Relaxed structures from a DFT study of Zn on Ir's site in Ir (Fm-3m)

They can include metastable forms and reference structures, such as a clean host or a free molecule. Learned potentials proposed many of the starting structures, and made any amorphous part.

A periodic cell (Ir215Zn), relaxed in r2SCAN:
216
Lattice="0 11.5368 11.5368 11.5368 0 11.5368 11.5368 11.5368 0" pbc="T T T"
Zn 0 0 0
Ir 1.925 1.925 0
Ir 3.852 3.852 0
Ir 5.768 5.768 0
Ir 7.685 7.685 0
Ir 9.612 9.612 0
Ir 1.925 0 1.925
Ir 0 1.925 1.925
Ir 3.843 1.924 1.924
Ir 1.924 3.843 1.924
Ir 5.77 3.846 1.924
Ir 3.846 5.77 1.924
Ir 7.691 5.767 1.924
Ir 5.767 7.691 1.924
Ir 9.613 7.693 1.924
Ir 7.693 9.613 1.924
Ir 11.537 9.612 1.925
Ir 9.612 11.537 1.925
Ir 1.924 1.924 3.843
Ir 5.77 1.924 3.846
Ir 3.844 3.844 3.844
Ir 7.691 3.846 3.846
Ir 1.924 5.77 3.846
Ir 5.768 5.768 3.846
Ir 9.613 5.767 3.846
Ir 3.846 7.691 3.846
Ir 7.693 7.693 3.844
Ir 5.767 9.613 3.846
Ir 9.613 9.613 3.843
Ir 11.537 11.537 3.83
Ir 3.852 0 3.852
Ir 0 3.852 3.852
Ir 11.537 7.685 3.852
Ir 7.685 11.537 3.852
Ir 5.768 0 5.768
Ir 3.846 1.924 5.77
Ir 7.691 1.924 5.767
Ir 1.924 3.846 5.77
Ir 5.768 3.846 5.768
Ir 9.613 3.846 5.767
Ir 0 5.768 5.768
Ir 3.846 5.768 5.768
Ir 7.691 5.768 5.768
Ir 11.537 5.768 5.768
Ir 1.924 7.691 5.767
Ir 5.768 7.691 5.768
Ir 9.613 7.691 5.77
Ir 13.461 7.691 5.77
Ir 3.846 9.613 5.767
Ir 7.691 9.613 5.77
Ir 11.537 9.614 5.766
Ir 15.383 9.613 5.77
Ir 5.768 11.537 5.768
Ir 9.614 11.537 5.766
Ir 13.459 11.537 5.766
Ir 7.691 13.461 5.77
Ir 11.537 13.459 5.766
Ir 9.613 15.383 5.77
Ir 7.685 0 7.685
Ir 5.767 1.924 7.691
Ir 9.613 1.924 7.693
Ir 3.846 3.846 7.691
Ir 7.693 3.844 7.693
Ir 11.537 3.852 7.685
Ir 1.924 5.767 7.691
Ir 5.768 5.768 7.691
Ir 9.613 5.77 7.691
Ir 13.461 5.77 7.691
Ir 0 7.685 7.685
Ir 3.844 7.693 7.693
Ir 7.691 7.691 7.691
Ir 11.537 7.693 7.693
Ir 15.383 7.691 7.691
Ir 1.924 9.613 7.693
Ir 5.77 9.613 7.691
Ir 9.614 9.614 7.691
Ir 13.459 9.614 7.691
Ir 17.304 9.613 7.691
Ir 3.852 11.537 7.685
Ir 7.693 11.537 7.693
Ir 11.537 11.537 7.691
Ir 15.381 11.537 7.693
Ir 5.77 13.461 7.691
Ir 9.614 13.459 7.691
Ir 13.459 13.459 7.691
Ir 7.691 15.383 7.691
Ir 11.537 15.381 7.693
Ir 9.613 17.304 7.691
Ir 9.612 0 9.612
Ir 7.693 1.924 9.613
Ir 11.537 1.925 9.612
Ir 5.767 3.846 9.613
Ir 9.613 3.843 9.613
Ir 3.846 5.767 9.613
Ir 7.691 5.77 9.613
Ir 11.537 5.766 9.614
Ir 15.383 5.77 9.613
Ir 1.924 7.693 9.613
Ir 5.77 7.691 9.613
Ir 9.614 7.691 9.614
Ir 13.459 7.691 9.614
Ir 17.304 7.691 9.613
Ir 0 9.612 9.612
Ir 3.843 9.613 9.613
Ir 7.691 9.614 9.614
Ir 11.537 9.614 9.614
Ir 15.383 9.614 9.614
Ir 1.925 11.537 9.612
Ir 5.766 11.537 9.614
Ir 9.614 11.537 9.614
Ir 13.46 11.537 9.614
Ir 17.308 11.537 9.614
Ir 7.691 13.459 9.614
Ir 11.537 13.46 9.614
Ir 15.383 13.459 9.614
Ir 5.77 15.383 9.613
Ir 9.614 15.383 9.614
Ir 13.459 15.383 9.614
Ir 7.691 17.304 9.613
Ir 11.537 17.308 9.614
Ir 9.612 1.925 11.537
Ir 11.537 3.83 11.537
Ir 7.685 3.852 11.537
Ir 5.768 5.768 11.537
Ir 9.614 5.766 11.537
Ir 13.459 5.766 11.537
Ir 3.852 7.685 11.537
Ir 7.693 7.693 11.537
Ir 11.537 7.691 11.537
Ir 15.381 7.693 11.537
Ir 1.925 9.612 11.537
Ir 5.766 9.614 11.537
Ir 9.614 9.614 11.537
Ir 13.46 9.614 11.537
Ir 17.308 9.614 11.537
Ir 3.83 11.537 11.537
Ir 7.691 11.537 11.537
Ir 11.537 11.537 11.537
Ir 15.383 11.537 11.537
Ir 19.243 11.537 11.537
Ir 5.766 13.459 11.537
Ir 9.614 13.46 11.537
Ir 13.46 13.46 11.537
Ir 17.308 13.459 11.537
Ir 7.693 15.381 11.537
Ir 11.537 15.383 11.537
Ir 15.381 15.381 11.537
Ir 9.614 17.308 11.537
Ir 13.459 17.308 11.537
Ir 11.537 19.243 11.537
Ir 7.691 5.77 13.461
Ir 11.537 5.766 13.459
Ir 5.77 7.691 13.461
Ir 9.614 7.691 13.459
Ir 13.459 7.691 13.459
Ir 7.691 9.614 13.459
Ir 11.537 9.614 13.46
Ir 15.383 9.614 13.459
Ir 5.766 11.537 13.459
Ir 9.614 11.537 13.46
Ir 13.46 11.537 13.46
Ir 17.308 11.537 13.459
Ir 7.691 13.459 13.459
Ir 11.537 13.46 13.46
Ir 15.383 13.459 13.459
Ir 19.23 13.46 13.46
Ir 9.614 15.383 13.459
Ir 13.459 15.383 13.459
Ir 17.304 15.383 13.461
Ir 21.15 15.38 13.46
Ir 11.537 17.308 13.459
Ir 15.383 17.304 13.461
Ir 13.46 19.23 13.46
Ir 15.38 21.15 13.46
Ir 9.613 5.77 15.383
Ir 7.691 7.691 15.383
Ir 11.537 7.693 15.381
Ir 5.77 9.613 15.383
Ir 9.614 9.614 15.383
Ir 13.459 9.614 15.383
Ir 7.693 11.537 15.381
Ir 11.537 11.537 15.383
Ir 15.381 11.537 15.381
Ir 9.614 13.459 15.383
Ir 13.459 13.459 15.383
Ir 17.304 13.461 15.383
Ir 21.15 13.46 15.38
Ir 11.537 15.381 15.381
Ir 15.383 15.383 15.383
Ir 19.23 15.381 15.381
Ir 13.461 17.304 15.383
Ir 17.305 17.305 15.383
Ir 15.381 19.23 15.381
Ir 13.46 21.15 15.38
Ir 9.613 7.691 17.304
Ir 7.691 9.613 17.304
Ir 11.537 9.614 17.308
Ir 9.614 11.537 17.308
Ir 13.459 11.537 17.308
Ir 11.537 13.459 17.308
Ir 15.383 13.461 17.304
Ir 13.461 15.383 17.304
Ir 17.305 15.383 17.305
Ir 15.383 17.305 17.305
Ir 19.228 17.305 17.305
Ir 17.305 19.228 17.305
Ir 11.537 11.537 19.243
Ir 13.46 13.46 19.23
Ir 15.381 15.381 19.23
Ir 17.305 17.305 19.228
Ir 19.23 19.23 19.23
Ir 21.15 21.15 19.23
Ir 15.38 13.46 21.15
Ir 13.46 15.38 21.15
Ir 21.15 19.23 21.15
Ir 19.23 21.15 21.15
